Relaxed surfaces of Hf6TeO14 (P-1)

Miller indices refer to the conventional cell with roughly a = 18.9 Å, b = 5.2 Å, c = 5.3 Å, alpha = 89.8°, beta = 99.5°, gamma = 98.1°. A slab's termination, or an adsorbate's site, needn't be the most stable one. Unless it was free, the lattice is the bulk crystal's, which may come from another functional.

A (100) slab (12 Hf, 28 O and 2 Te atoms), relaxed in r2SCAN:
42
Lattice="5.1777 0 0 0.0138 5.3289 0 0 0 32.741" pbc="T T F"
Te 2.132 2.723 7.692
O 0.61 1.91 8.317
O 1.824 4.43 8.316
O 3.212 2.456 9.219
O 4.272 5.21 9.316
Hf 4.894 1.564 10.171
Hf 2.78 4.41 10.261
O 1.266 0.339 11.044
O 1.165 2.971 11.078
O 3.842 3.112 11.547
O 3.761 0.466 11.696
Hf 2.287 1.776 12.47
Hf 0.147 4.395 12.452
O 0.809 0.822 13.496
O 1.652 3.514 13.511
O 3.398 1.763 14.208
O 4.251 4.4 14.197
Hf 4.892 0.837 15.234
Hf 2.749 3.505 15.253
O 1.188 2.127 16.096
O 1.273 4.791 16.117
O 3.857 2.281 16.645
O 3.786 4.946 16.624
Hf 2.295 0.903 17.488
Hf 0.152 3.572 17.507
O 0.794 0.009 18.544
O 1.647 2.646 18.533
O 3.392 0.895 19.23
O 4.236 3.586 19.245
Hf 4.898 0.014 20.289
Hf 2.757 2.633 20.271
O 1.283 3.942 21.045
O 1.203 1.296 21.194
O 3.88 1.437 21.663
O 3.778 4.07 21.697
Hf 2.278 5.327 22.48
Hf 0.151 2.845 22.57
O 0.786 4.527 23.425
O 1.833 1.952 23.522
O 4.435 2.499 24.424
O 3.235 5.307 24.425
Te 2.912 1.685 25.049

A (21-1) slab (36 Hf, 84 O and 6 Te atoms), relaxed in r2SCAN with the first 58 atoms held:
126
Lattice="7.4397 0 0 3.5524 19.7782 0 0 0 27.6999" pbc="T T F"
Hf 4.558 10.563 11.843
O 7.594 2.469 11.86
O 4.018 3.066 11.974
Te 6.993 7.631 11.998
O 5.396 8.617 11.963
O 10.482 19.46 12.031
Hf 1.882 3.897 12.131
O 2.879 9.464 12.063
Hf 8.683 10.519 12.111
O 7.686 4.952 12.179
Te 3.572 6.785 12.244
O 3.635 14.735 12.211
O 5.169 5.799 12.279
O 6.548 11.35 12.268
Hf 6.007 3.853 12.399
O 2.972 11.947 12.382
O 7.932 16.491 12.969
Hf 3.695 1.141 13.088
O 7.27 13.642 13.117
O 4.326 17.022 13.058
Hf 9.69 17.874 13.221
O 7.996 19.01 13.191
O 7.839 8.95 13.284
Hf 0.266 1.013 13.401
O 5.521 19.68 13.402
O 2.706 5.526 13.461
Hf 6.278 17.771 13.518
O 5.637 1.891 13.58
O 2.036 2.439 13.654
O 4.702 10.636 14.046
O 8.541 11.185 14.12
O 4.033 7.55 14.239
Hf 4.012 15.083 14.182
Hf 6.473 12.063 14.299
O 4.77 13.174 14.298
O 6.339 4.126 14.416
O 9.735 13.844 14.509
Hf 8.041 14.98 14.478
Hf 3.044 11.935 14.612
O 5.965 15.832 14.642
O 10.461 19.212 14.583
O 9.799 16.363 14.731
O 3.767 1.128 15.318
Hf 8.171 9.222 15.301
O 7.631 1.726 15.432
O 1.57 7.277 15.421
Te 3.166 6.291 15.456
O 6.492 8.124 15.521
O 6.656 18.119 15.489
Hf 5.495 2.557 15.589
O 3.859 3.611 15.637
Hf 4.857 9.179 15.569
O 1.342 4.459 15.736
Te 7.185 5.445 15.702
O 2.721 10.009 15.726
O 7.248 13.394 15.669
O 6.585 10.607 15.84
Hf 2.181 2.513 15.857
O 6.469 6.307 7.205
O 1.663 6.545 8.017
O 7.323 3.587 8.17
Te 7.487 7.442 8.283
O 4.055 3.723 8.366
O 3.298 0.801 8.618
Hf 5.798 4.894 8.608
Hf 2.696 5.139 9.024
O 4.278 6.181 9.062
O 0.749 0.487 9.58
O 4.307 17.824 9.578
O 8.097 18.116 9.622
Hf 7.502 2.391 9.706
O 3.661 14.843 9.674
O 5.781 1.12 9.788
Hf 4.027 2.177 9.809
O 6.962 6.409 9.782
Hf 6.092 19.189 9.778
O 1.997 3.25 10.086
Hf 10.105 18.984 10.103
O 5.878 3.692 10.29
O 8.518 12.025 10.646
O 4.824 12.245 10.617
O 8.555 14.516 10.736
O 7.835 8.855 10.791
Hf 2.916 13.444 10.83
O 6.172 15.117 10.766
Hf 4.416 16.216 10.89
Hf 7.852 16.442 10.855
O 2.621 5.507 10.985
O 3.187 0.73 11.152
Hf 6.897 13.186 11.17
O 9.808 17.132 11.251
O 6.196 17.628 11.335
O 4.095 15.226 16.365
O 7.922 15.722 16.449
O 3.551 12.346 16.548
Hf 10.833 19.668 16.53
O 4.117 7.568 16.715
Hf 9.878 16.412 16.845
Hf 5.875 16.638 16.81
O 6.343 4.22 16.909
O 4.119 17.737 16.934
Hf 7.375 19.41 16.87
O 9.176 18.337 16.964
O 1.914 0.831 17.083
O 5.66 1.051 17.054
O 8.3 9.384 17.41
O 4.741 9.826 17.614
Hf 7.625 13.87 17.597
O 7.216 6.667 17.918
Hf 2.712 10.898 17.891
O 8.397 11.956 17.912
Hf 4.199 13.665 17.922
Hf 6.676 10.685 17.994
O 6.63 18.011 18.026
O 5.99 12.589 18.12
O 9.634 14.738 18.078
O 5.984 15.03 18.122
O 2.461 6.895 18.638
Hf 4.042 7.937 18.676
Hf 8.381 8.181 19.092
O 3.441 12.275 19.082
O 2.684 9.353 19.334
Te 6.691 5.634 19.417
O 6.855 9.489 19.53
O 5.076 6.531 19.683
O 7.709 6.768 20.495

A (001) slab (24 Hf, 56 O and 4 Te atoms), relaxed in r2SCAN with the first 36 atoms held:
84
Lattice="5.1777 0 0 -2.5085 18.7039 0 0 0 25.2652" pbc="T T F"
O -0.78 9.253 10.657
O 4.316 3.928 10.805
O 1.835 12.45 10.799
O 1.805 17.528 10.804
Hf 0.24 2.214 11.1
Hf 0.262 7.304 11.125
Hf 2.916 15.816 11.094
Te 2.942 10.797 11.182
Hf 2.824 0.002 11.542
Hf 2.822 5.115 11.516
Hf 0.326 13.587 11.626
O 1.736 3.399 11.819
O -0.785 16.994 11.847
O 1.644 8.448 11.882
O -0.843 11.836 11.891
O 3.942 1.577 12.511
O 3.937 6.715 12.491
O 1.432 15.242 12.5
O 1.277 1.094 12.754
O 1.279 6.132 12.766
O -1.227 14.659 12.774
O 3.496 4.381 13.418
O 3.554 9.538 13.374
O 1.066 12.927 13.384
O 0.975 17.976 13.446
Hf 2.384 7.787 13.639
Hf 2.396 2.669 13.723
Hf -0.111 16.26 13.749
Te -0.231 10.578 14.083
Hf 2.449 14.07 14.14
Hf 4.979 0.457 14.165
Hf -0.205 5.558 14.171
O 0.906 3.846 14.461
O 0.876 8.924 14.467
O -1.606 17.446 14.46
O 3.49 12.121 14.608
O 1.088 0.546 7.641
O 0.916 5.584 7.584
O -1.56 14.408 7.627
O 0.939 13.522 7.866
O 3.464 3.411 7.98
O 3.307 8.426 8.023
O 1.146 16.961 8.012
Hf 2.113 6.74 8.548
Hf 0.03 15.276 8.478
Hf 2.304 1.756 8.566
Te -0.553 9.543 8.716
Hf -0.328 4.482 8.808
Hf 2.565 13.352 8.837
Hf 2.536 18.085 8.832
O 0.737 8.055 9.142
O 0.958 3.034 9.237
O 3.317 11.118 9.249
O -1.417 16.608 9.298
O 3.907 1.09 9.72
O 3.753 6.131 9.665
O 1.469 14.793 9.976
O 1.398 0.726 10.22
O 1.296 5.809 10.195
O -1.075 14.218 10.212
O 3.821 1.944 15.046
O 3.786 7.157 15.053
O 1.415 15.566 15.07
O 1.242 6.582 15.289
O 1.312 1.581 15.545
O -1.042 15.244 15.6
O 4.128 4.767 15.968
O -0.606 10.257 16.016
O 1.753 18.34 16.029
O 1.974 13.319 16.123
Hf 0.175 3.289 16.434
Hf 0.146 8.023 16.428
Te 3.264 11.832 16.549
Hf -2.139 16.893 16.457
Hf 2.915 0.915 16.699
Hf 0.597 14.635 16.717
Hf 2.68 6.099 16.787
O -0.596 12.949 17.242
O 1.564 4.414 17.253
O -0.753 17.964 17.285
O 1.772 7.853 17.399
O 4.131 2.125 17.624
O -0.907 6.966 17.638
O 1.795 15.791 17.681

A (-411) slab (48 Hf, 112 O and 8 Te atoms), relaxed in r2SCAN with the first 70 atoms held:
168
Lattice="7.4204 0 0 0.0417 21.3616 0 0 0 27.7131" pbc="T T F"
O 5.938 4.806 11.565
O 6.371 19.717 11.556
O 2.114 4.219 11.745
Hf 5.181 12.907 11.667
O 6.953 11.865 11.832
Te 0.23 9.965 11.939
Hf 1.016 18.885 11.865
Hf 4.195 3.466 12.032
Hf 1.217 13.164 11.995
O 2.716 17.774 12.021
Hf 4.421 19.055 12.134
O 5.881 2.332 12.176
O 1.8 8.472 12.226
Hf 3.489 15.873 12.208
Hf 0.156 3.612 12.295
O 1.845 11.013 12.277
O 5.185 17.152 12.327
Hf 6.644 0.43 12.369
O 0.929 1.71 12.482
Hf 2.428 6.321 12.508
Hf 6.87 16.019 12.471
Hf 2.629 0.6 12.638
Te 3.415 9.52 12.564
O 4.112 7.619 12.672
Hf 5.884 6.577 12.837
O 1.53 15.266 12.758
O 5.127 14.679 12.938
O 4.736 21.13 12.948
O 0.486 5.729 13.098
O 0.914 20.619 13.118
O 4.064 5.206 13.27
O 4.39 11.814 13.304
O 0.24 17.778 13.416
O 3.431 2.351 13.577
O 6.534 8.231 13.793
O 0.928 13.13 13.92
O 4.031 19.011 14.136
O 7.222 3.584 14.297
O 3.072 9.548 14.409
O 3.398 16.155 14.443
O 6.548 0.743 14.595
O 6.976 15.633 14.615
O 2.726 0.232 14.765
O 2.335 6.683 14.775
Hf 1.578 14.784 14.876
O 5.932 6.095 14.955
O 3.35 13.742 15.042
Te 4.047 11.842 15.149
Hf 4.833 20.762 15.075
Hf 0.592 5.343 15.242
Hf 5.034 15.041 15.205
O 6.533 19.651 15.231
Hf 0.818 20.931 15.344
O 2.277 4.209 15.386
O 5.618 10.349 15.436
Hf 7.306 17.75 15.418
Hf 3.973 5.489 15.505
O 5.662 12.89 15.487
O 1.582 19.029 15.537
Hf 3.041 2.307 15.579
O 4.746 3.587 15.692
Hf 6.245 8.197 15.718
Hf 3.267 17.896 15.681
Hf 6.446 2.476 15.848
Te 7.232 11.396 15.774
O 0.509 9.496 15.881
Hf 2.281 8.454 16.047
O 5.348 17.143 15.968
O 1.524 16.556 16.148
O 1.091 1.645 16.158
O 0.64 9.507 7.672
O 3.836 15.42 7.711
O 2.839 5.574 7.948
O 7.046 21.237 7.884
O 3.152 12.447 7.976
O 6.849 12.166 8.158
O 2.601 18.006 8.333
O 6.383 18.276 8.255
O 2.098 2.751 8.4
O 5.766 2.506 8.517
Hf 1.47 11.172 8.472
O 5.532 9.284 8.685
O 6.369 15.837 8.676
Hf 4.59 16.956 8.657
O 2.116 0.352 8.848
Hf 0.307 1.427 8.795
O 0.244 5.283 8.781
Te 3.556 7.06 8.786
Hf 4.723 11.236 8.841
O 3.06 10.118 8.923
O 1.33 15.234 8.851
Hf 0.597 17.187 8.931
O 5.229 6.288 9.022
Te 7.13 8.39 9.019
O 4.545 21.141 9.003
Hf 3.776 1.72 9.106
Hf 7.058 13.938 9.118
Hf 3.116 14.207 9.087
Hf 2.849 19.846 9.285
Hf 6.295 20.063 9.311
Hf 6.051 4.355 9.431
Hf 1.899 4.443 9.47
O 5.078 13.415 9.611
O 1.332 12.821 9.817
O 0.895 19.253 9.789
O 4.03 3.791 9.949
O 4.513 18.777 9.971
O 0.499 9.98 10.057
O 0.239 3.218 10.207
O 3.879 15.948 10.223
O 7.046 0.461 10.382
O 2.702 6.389 10.431
O 4.68 11.201 10.75
O 0.262 17.078 10.897
O 3.458 1.62 11.064
O 6.655 7.894 11.106
O 6.989 14.289 11.218
O 3.164 13.795 11.43
O 2.758 20.227 11.368
O 4.704 1.134 16.345
O 4.298 7.567 16.283
O 0.473 7.073 16.495
O 0.807 13.468 16.607
O 4.004 19.741 16.649
O 7.2 4.284 16.816
O 2.782 10.161 16.963
O 4.76 14.973 17.282
O 0.416 20.901 17.331
O 3.583 5.414 17.49
O 7.223 18.143 17.506
O 2.949 2.585 17.742
O 6.963 11.382 17.656
O 3.432 17.571 17.764
O 6.567 2.108 17.924
O 6.13 8.54 17.897
O 2.384 7.946 18.102
Hf 5.564 16.919 18.243
Hf 1.411 17.006 18.282
Hf 1.167 1.299 18.402
Hf 4.613 1.516 18.428
Hf 4.346 7.155 18.626
Hf 0.404 7.423 18.595
Hf 3.686 19.642 18.607
O 2.917 0.221 18.711
Te 0.332 12.972 18.694
O 2.233 15.074 18.691
Hf 6.865 4.174 18.782
O 4.402 11.243 18.79
O 6.132 6.127 18.862
Hf 2.739 10.125 18.872
Te 3.906 14.302 18.927
O 7.218 16.078 18.932
Hf 7.155 19.935 18.918
O 5.346 21.01 18.865
O 1.093 5.525 19.037
O 1.93 12.078 19.028
Hf 2.872 4.406 19.056
Hf 5.992 10.19 19.241
O 1.696 18.856 19.196
O 5.365 18.611 19.314
O 4.861 3.356 19.38
O 1.079 3.085 19.459
O 0.613 9.196 19.555
O 4.31 8.915 19.737
O 0.417 0.125 19.829
O 4.623 15.788 19.765
O 3.626 5.942 20.002
O 6.822 11.855 20.041

A (-511) slab (48 Hf, 112 O and 8 Te atoms), relaxed in r2SCAN:
168
Lattice="7.4204 0 0 -3.5615 23.459 0 0 0 26.8001" pbc="T T F"
O -0.207 3.656 7.48
O 5.579 10.006 7.476
O 2.33 6.615 7.57
Te -0.306 11.119 7.636
O 5.943 6.318 7.736
O 0.549 9.335 7.65
O 0.475 13.69 8.047
Hf 0.534 5.307 8.165
O 0.45 21.338 8.247
O 6.545 0.78 8.3
O 2.309 4.249 8.368
Hf 3.949 5.604 8.418
Hf 6.168 8.238 8.403
O 2.778 0.532 8.458
O 4.729 15.761 8.462
O 4.698 3.678 8.575
Hf 2.185 8.422 8.66
O 4.212 7.822 8.934
O -0.159 18.5 9.001
Hf 1.176 22.979 8.964
Hf 3.018 2.463 9.115
Hf 6.47 2.692 9.063
O 2.638 10.31 9.054
O 0.454 7.339 9.226
O 3.403 18.23 9.201
O 2.948 21.944 9.244
Hf -2.813 23.271 9.172
O -2.086 21.344 9.259
Hf -2.069 17.13 9.444
O -0.481 11.376 9.452
O -0.148 16.159 9.55
O 1.049 1.968 9.69
Te 0.321 14.266 9.76
Hf 1.456 17.551 9.817
Hf -0.315 20.362 9.805
O -0.176 4.597 9.871
Hf 3.692 20.15 9.919
O 4.698 1.526 9.96
O 2.058 15.26 10.041
O 3.646 5.798 10.365
O -1.298 8.905 10.361
O 2.017 12.733 10.471
O 1.696 19.692 10.454
Te 3.535 13.927 10.571
O 2.32 8.372 10.711
O -2.035 19.232 10.694
O 0.406 22.236 10.669
O 4.339 11.927 10.862
Hf 2.615 10.754 10.965
O 2.934 3.114 11.106
Hf 4.374 7.739 11.123
O -3.096 23.413 11.145
O 4.629 16.265 11.192
Hf -1.36 10.98 11.335
O 6.569 2.672 11.379
O 6.071 6.633 11.427
Hf 0.357 7.902 11.357
O 0.682 10.096 11.729
O 1.224 17.586 11.732
Hf 1.185 1.851 11.813
O 1.143 6.059 11.79
Hf -0.566 4.779 11.875
O 3.615 20.718 11.933
Hf 4.644 2.049 12.028
O 4.258 9.668 11.954
O -0.732 12.704 12.034
Hf 2.836 4.994 12.125
O 2.904 0.826 12.21
O -0.187 20.249 12.236
O 3.27 14.128 12.444
O 5.388 0.225 12.548
O 4.892 4.234 12.528
Hf 1.748 19.378 12.576
Hf 0.117 22.395 12.68
O 1.11 3.759 12.8
O 3.604 6.848 12.754
O 3.583 18.409 12.79
Hf -2.113 19.692 12.817
Hf 3.49 22.571 12.921
Te 4.262 16.529 13.016
O 2.511 11.31 13.216
O 0.035 8.177 13.311
O -1.544 17.594 13.294
O -1.855 21.915 13.291
O 0.393 1.016 13.489
O -1.278 10.737 13.509
O -1.589 15.059 13.506
O 1.776 21.342 13.584
Te 0.025 16.123 13.784
Hf 0.797 10.082 13.879
O 4.244 2.346 14.046
O -0.682 5.434 14
Hf -1.02 12.96 13.983
O 0.704 14.243 14.011
Hf 4.17 10.257 14.12
Hf 2.539 13.274 14.224
O 2.957 4.96 14.272
O 2.46 8.968 14.252
O 1.017 18.525 14.356
O 4.945 8.368 14.59
O 4.474 12.403 14.564
Hf 5.012 4.2 14.675
Hf 3.204 7.144 14.772
O -2.401 19.948 14.766
O 0.029 22.984 14.846
Hf 0.994 4.414 14.925
O 0.672 11.934 14.867
O 6.706 3.134 15.01
Hf -0.757 7.342 14.987
O 3.063 15.066 15.068
O 3.605 22.556 15.071
Hf 0.071 1.291 15.444
O 1.778 2.56 15.373
O 1.279 6.521 15.421
Hf -1.774 21.672 15.465
O -0.342 16.388 15.608
Hf 3.475 1.454 15.677
O 4.915 6.079 15.694
O -0.038 9.239 15.655
Hf 1.672 21.898 15.835
O -0.052 20.725 15.938
O 5.529 0.822 16.089
O 3.881 10.416 16.131
O -1.098 13.42 16.106
Te 0.752 18.726 16.229
O 2.591 12.96 16.346
O 2.27 19.92 16.33
O 1.726 0.288 16.439
O 4.202 3.395 16.435
O 3.151 7.668 16.84
O 2.229 17.393 16.759
O 0.604 4.596 16.929
Hf 0.595 12.502 16.881
Hf 4.602 12.29 16.995
Hf 2.831 15.101 16.983
Te 3.966 18.386 17.04
O -0.621 7.225 17.11
O 4.435 16.493 17.25
O -2.652 21.276 17.348
Hf -1.064 15.522 17.356
O -1.047 11.309 17.541
O -0.026 1.854 17.574
Hf -0.321 9.381 17.628
O 1.339 10.708 17.556
O 0.884 14.422 17.599
Hf 1.379 6.501 17.737
Hf 4.83 6.73 17.685
O 1.649 22.343 17.746
Hf 3.111 9.673 17.836
O 4.446 14.152 17.799
O 3.637 1.371 17.866
Hf 5.664 0.771 18.14
O 3.151 5.515 18.225
O 5.071 8.661 18.343
O -0.442 16.891 18.338
Hf 1.68 0.955 18.397
Hf 3.9 3.589 18.382
O 5.539 4.944 18.432
O 1.304 8.413 18.5
Hf -0.106 3.886 18.635
O 3.837 11.314 18.553
O 3.812 18.962 18.753
O 1.905 2.875 19.064
O 5.518 2.579 19.23
Te -2.828 21.533 19.164
O 3.738 23.317 19.15
O 0.635 5.537 19.32
O -1.292 22.646 19.324

A (211) slab (48 Hf, 112 O and 8 Te atoms), relaxed in r2SCAN with the first 67 atoms held:
168
Lattice="7.4204 0 0 -0.6005 21.7478 0 0 0 28.6512" pbc="T T F"
O 7.167 3.362 11.762
O -0.37 15.138 11.879
Hf 4.421 10.376 11.964
O 5.348 6.093 12.051
O 5.231 21.214 12.093
Hf -0.114 6.861 12.333
O 6.371 11.196 12.281
O 4.604 2.034 12.4
O 4.574 13.905 12.53
Hf 5.395 3.993 12.608
Hf 3.267 6.697 12.584
O 2.545 19.714 12.608
O 2.773 11.584 12.654
O 3.891 16.801 12.839
O 4.031 8.583 12.854
O 2.105 14.465 12.939
Hf 1.431 3.821 12.988
O 3.373 4.618 13.239
O 0.314 17.196 13.222
Te -0.575 21.401 13.178
Te 4.261 0.414 13.283
O 1.581 7.35 13.522
Hf 2.256 17.993 13.472
O 7.216 5.014 13.621
O -0.345 13.232 13.606
O 0.914 10.231 13.806
O 1.142 2.101 13.852
O 6.533 7.91 13.93
Hf 0.419 15.118 13.876
Hf 5.712 17.822 13.852
Hf 3.801 14.954 14.127
O 6.503 19.78 14.06
O 4.736 10.619 14.179
O 5.876 0.601 14.367
O 5.759 15.722 14.409
Hf 6.686 11.439 14.497
O 4.057 6.676 14.581
O 3.94 18.452 14.698
O 5.341 3.689 14.768
Hf 4.833 8.564 14.842
Hf 2.671 11.28 14.771
O 2.163 16.155 14.845
O 3.564 1.391 14.915
O 3.447 13.167 15.032
Hf 0.818 8.405 15.117
O 1.744 4.122 15.204
O 1.628 19.243 15.246
O 2.768 9.225 15.434
Hf 3.703 4.89 15.486
O 1.001 0.063 15.553
Hf 7.084 4.726 15.737
O 0.97 11.934 15.683
Hf 1.792 2.022 15.761
O 6.59 9.613 15.807
O 6.362 17.743 15.761
O 0.428 6.612 16.007
O 0.288 14.83 15.992
Hf 5.248 1.85 16.141
O 5.922 12.494 16.092
Te 3.242 19.43 16.331
O 7.19 2.647 16.392
O 4.131 15.225 16.375
Te 0.058 20.19 16.435
Hf 6.073 16.022 16.625
O 5.399 5.379 16.675
O 3.612 3.043 16.774
O 3.473 11.261 16.759
O 0.65 14.116 7.611
O 6.304 11.783 7.818
O 4.532 14.279 7.864
O 3.613 10.578 8.131
Hf 6.42 15.086 8.389
O 5.185 7.734 8.572
Hf 4.56 12.286 8.58
Hf 2.492 15.158 8.581
O 3.285 16.899 8.648
O 3.352 5.376 8.682
O 2.006 1.854 8.832
O 1.546 7.928 8.812
Hf 0.506 12.362 8.853
O 2.521 13.017 9.143
O 0.625 4.28 9.163
Hf 3.514 8.912 9.152
O 0.716 15.931 9.304
O 5.867 21.582 9.269
Hf 1.728 6.024 9.547
Hf 6.908 8.601 9.481
O 0.416 10.445 9.581
O 6.418 13.57 9.636
O 5.738 16.455 9.679
Hf 4.928 5.899 9.819
O 0.195 18.883 9.828
Te 0.422 2.596 9.917
Te 3.491 1.786 10.029
O 6.978 6.594 10.101
O 3.89 19.23 10.125
O 5.22 9.486 10.311
Hf 5.882 20.091 10.311
O 3.409 7.074 10.545
O 3.196 15.155 10.48
O 3.127 0.062 10.645
O 4.805 4.064 10.628
Hf 4.002 17.181 10.564
O 4.525 12.197 10.652
Hf 1.934 19.753 10.731
O 2.73 9.835 10.811
Hf -0.011 17.037 10.911
O 0.886 12.544 11.033
O 2.072 2.698 11.142
O 1.981 17.661 11.279
O 0.168 8.665 11.433
Hf 2.851 13.38 11.353
O 1.564 5.679 11.603
O 0.156 20.582 11.56
Hf 1.024 10.536 11.679
Hf 6.274 13.282 11.705
O 5.755 18.055 11.683
Hf 4.225 13.121 16.929
O 5.172 0.098 16.995
O 4.733 8.266 16.966
Hf 2.079 15.891 17.049
O 2.885 5.824 17.063
O 1.09 8.649 17.322
Hf 0.217 13 17.263
O 2.979 17.826 17.308
O 1.734 20.376 17.476
O 2.184 13.819 17.568
Hf 3.07 9.338 17.683
O 1.752 1.695 17.816
O 0.392 4.705 17.815
O 0.271 16.541 17.892
Hf 1.159 6.599 17.956
O 5.936 14.19 17.995
Hf 6.496 9.188 18.085
O -0.136 11.222 18.146
O 6.839 20.936 18.154
Hf 4.576 6.317 18.28
O 5.586 2.237 18.358
O 5.395 17.2 18.512
Hf 0.265 2.773 18.638
O 6.559 7.161 18.574
O 2.896 7.512 18.843
Hf 5.643 0.164 18.9
Hf 3.48 2.843 18.863
O 4.74 9.89 18.943
O 4.083 12.795 19.013
O 2.583 15.866 19.026
O 4.356 19.888 19.025
O 4.345 4.635 19.252
O 2.336 10.449 19.257
Hf 1.142 21.535 19.309
O 3.687 0.822 19.514
O 0.535 13.333 19.488
Te 3.982 18.166 19.62
Te -0.38 17.344 19.699
O 7.38 0.998 19.789
O 1.789 3.329 19.774
Hf 2.536 14.03 19.756
O -0.188 9.458 19.978
Hf 0.586 11.212 20.048
Hf 5.85 13.943 20.032
Hf 4.017 11.241 20.231
O 1.325 20.074 20.368
O 6.9 15.665 20.492
O 5.931 12.018 20.764
O 4.171 14.539 20.831
O 5.486 18.093 20.807
O 2.379 12.177 21.028

A (1-10) slab (36 Hf, 84 O and 6 Te atoms), relaxed in r2SCAN:
126
Lattice="5.3289 0 0 2.2107 18.6119 0 0 0 34.2711" pbc="T T F"
O 4.369 5.08 7.867
O 2.242 2.632 8.299
Hf 5.261 6.48 8.917
O 3.787 7.737 9.051
Hf 3.251 4.092 9.168
O 1.695 5.484 9.676
Hf 1.199 1.815 9.771
O 4.842 3.038 10.083
O 1.006 7.977 10.134
O 4.321 5.633 10.445
O 2.427 0.548 10.748
Hf 2.783 7.197 10.701
O 5.207 0.581 10.809
O 2.154 3.145 10.895
Te 5.394 9.694 11.004
O 1.681 10.918 11.361
O 3.25 16.401 11.416
O 3.549 8.842 11.613
O 5.882 14.132 11.623
Hf 3.849 1.788 11.72
Hf 5.878 4.647 11.751
O 4.362 11.286 12.057
Hf 3.366 18.214 12.219
O 2.073 6.118 12.402
Hf 7.131 15.487 12.409
O 4.249 3.638 12.55
O 5.955 8.919 12.643
O 4.864 6.037 12.88
Te 2.754 10.501 12.862
Hf 4.657 13.314 12.975
O 6.816 17.365 13.003
O 2.638 1.131 13.248
O 5.29 1.184 13.314
O 1.461 3.808 13.347
O 2.716 12.379 13.576
O 3.23 14.738 13.739
Hf 3.254 4.916 13.836
Hf 6.038 7.285 13.991
O 4.264 17.409 13.975
O 5.894 14.836 14.056
O 5.465 12.382 14.441
O 2.426 8.221 14.506
Hf 6.093 18.565 14.519
Hf 1.343 2.217 14.632
O 3.176 3.308 15.131
Hf 1.717 13.444 15.125
O 1.769 5.91 15.241
O 4.399 5.946 15.332
Hf 4.429 15.857 15.256
O 5.08 8.343 15.467
O 6.149 16.956 15.794
O 2.569 0.988 15.925
O 5.237 0.964 15.851
O 0.499 3.45 16.012
Hf 3.19 7.421 16.113
Te 5.045 10.198 16.215
O 3.025 14.566 16.365
O 1.712 11.823 16.483
O 5.711 14.525 16.621
O 3.514 17.048 16.64
Hf 4.065 2.504 16.769
Hf 5.808 5.324 16.859
O 3.327 9.541 16.852
O 4.266 11.871 17.419
Hf 7.114 16.088 17.412
Hf 1.317 0.296 17.502
O 4.079 4.364 17.631
O 1.882 6.887 17.65
O 5.882 9.59 17.788
O 4.568 6.846 17.906
Te 2.549 11.215 18.056
Hf 4.404 13.991 18.158
O 2.814 1.812 18.346
O 7.094 17.962 18.259
O 5.474 1.836 18.42
O 1.445 4.456 18.477
O 2.513 13.069 18.804
O 3.195 15.466 18.939
Hf 3.164 5.556 19.015
O 5.824 15.503 19.03
Hf 5.876 7.968 19.146
O 4.417 18.104 19.14
Hf 4.04 0.583 19.639
Hf 1.5 2.847 19.752
O 2.129 9.03 19.83
O 5.167 13.191 19.765
O 1.699 6.576 20.216
O 3.33 4.003 20.297
Hf 6.884 14.127 20.28
Hf 4.339 16.496 20.435
O 4.364 6.675 20.532
O 4.877 9.034 20.695
O 6.132 17.604 20.924
O 5.421 1.616 20.957
O 2.744 1.67 21.023
O 0.777 4.047 21.268
Hf 2.937 8.098 21.296
Te 4.839 10.911 21.409
O 2.729 15.375 21.391
O 1.638 12.494 21.628
O 3.344 17.775 21.721
Hf 5.791 5.926 21.862
O 5.521 15.294 21.869
Hf 4.227 3.198 22.052
O 3.232 10.126 22.214
Hf 7.044 16.765 22.52
Hf 1.533 1.013 22.551
O 1.711 7.28 22.648
O 4.044 12.571 22.658
O 4.343 5.011 22.855
O 5.912 10.495 22.91
Te 2.199 11.719 23.267
O 5.439 18.267 23.376
O 5.505 2.219 23.462
O 2.955 2.252 23.523
Hf 4.81 14.215 23.57
O 3.272 15.78 23.826
O 6.587 13.435 24.137
O 2.751 18.375 24.188
Hf 4.184 0.985 24.5
O 5.899 15.929 24.595
Hf 4.343 17.32 25.103
O 3.806 13.675 25.22
Hf 2.333 14.932 25.354
O 3.141 0.169 25.972
O 3.224 16.332 26.404
